Relaxed structures from a DFT study of the aqueous cleavage of the Si-N bond of Si(NH2)3-NHCH3 (a cluster model of SiCN) by water; 3 further explicit waters

They can include metastable forms and fragments. Learned potentials proposed many of the starting structures.

The reactants' complex (1 C, 18 H, 4 N, 4 O and 1 Si atoms, singlet), relaxed in B3LYP-D4 in a continuum of water:
28
pbc="F F F"
C 0.863 3.049 -0.092
N 0.91 1.683 0.444
Si -0.52 0.709 0.585
N -0.001 -0.611 1.589
N -1.048 -0.05 -0.879
N -1.839 1.701 1.04
O -0.095 -3.773 -1.084
O 1.85 -2.086 0.022
O -2.501 -2.408 -0.397
O 2.545 0.269 -1.376
H 0.264 3.065 -1.015
H 1.877 3.395 -0.348
H 0.418 3.776 0.61
H 1.55 1.616 1.237
H 0.448 -0.366 2.473
H -0.708 -1.324 1.779
H -1.563 0.537 -1.534
H -0.343 -0.578 -1.395
H -2.788 1.332 1.052
H -1.719 2.409 1.761
H 0.606 -3.176 -0.732
H -0.938 -3.342 -0.824
H 2.171 -1.371 -0.572
H 1.234 -1.6 0.633
H -2.073 -1.517 -0.522
H -2.681 -2.466 0.553
H 1.952 0.787 -0.764
H 2.127 0.341 -2.247

The products' complex (1 C, 18 H, 4 N, 4 O and 1 Si atoms, singlet), relaxed in B3LYP-D4 in a continuum of water:
28
pbc="F F F"
C 0.108 0.201 3.561
N 0.997 0.106 2.398
Si -0.548 -0.666 -0.93
N 0.528 -1.858 -2.149
N -1.98 -1.358 -1.614
N -1.758 0.392 0.325
O 0.122 -1.472 0.368
O 0.894 2.477 0.285
O 2.173 0.784 -3.093
O 0.171 0.677 -1.451
H 0.469 0.894 4.341
H -0.015 -0.794 4.017
H -0.887 0.543 3.237
H 0.429 -0.899 1.144
H 0.384 -1.653 -3.142
H 0.336 -2.855 -2.016
H 1.931 -0.191 2.687
H -2.911 -0.993 -1.434
H -2.327 -0.192 0.945
H -1.205 1.012 0.922
H -2.401 0.998 -0.194
H 0.591 1.79 -0.4
H 1.525 -1.724 -1.965
H 1.387 0.742 -2.447
H 0.339 3.254 0.126
H -1.97 -1.922 -2.458
H 1.107 1.022 1.952
H 2.512 1.687 -3.014

An intermediate (1 C, 18 H, 4 N, 4 O and 1 Si atoms, singlet), relaxed in B3LYP-D4 in a continuum of water:
28
pbc="F F F"
C -0.035 2.716 1.304
N -0.045 1.841 0.113
Si -0.956 -0.068 0.138
N -0.414 -0.127 -1.55
N -2.447 0.729 0.493
N 0.241 -0.513 1.346
O 2.429 -1.862 0.224
O 2.27 -0.41 -2.151
O 0.286 -3.633 -0.413
O -1.612 -1.694 0.162
H 0.482 2.217 2.134
H -1.065 2.934 1.617
H 0.479 3.665 1.093
H 0.922 1.679 -0.184
H -0.799 -0.915 -2.071
H -0.589 0.71 -2.107
H -2.554 1.719 0.685
H -3.247 0.197 0.824
H 0.643 0.213 1.933
H -0.057 -1.276 1.954
H -0.424 -2.976 -0.218
H 1.687 -1.346 0.649
H 2.667 0.471 -2.088
H 1.302 -0.278 -1.909
H -0.47 2.362 -0.66
H 2.547 -1.396 -0.633
H -2.352 -1.828 -0.447
H 1.11 -3.13 -0.236
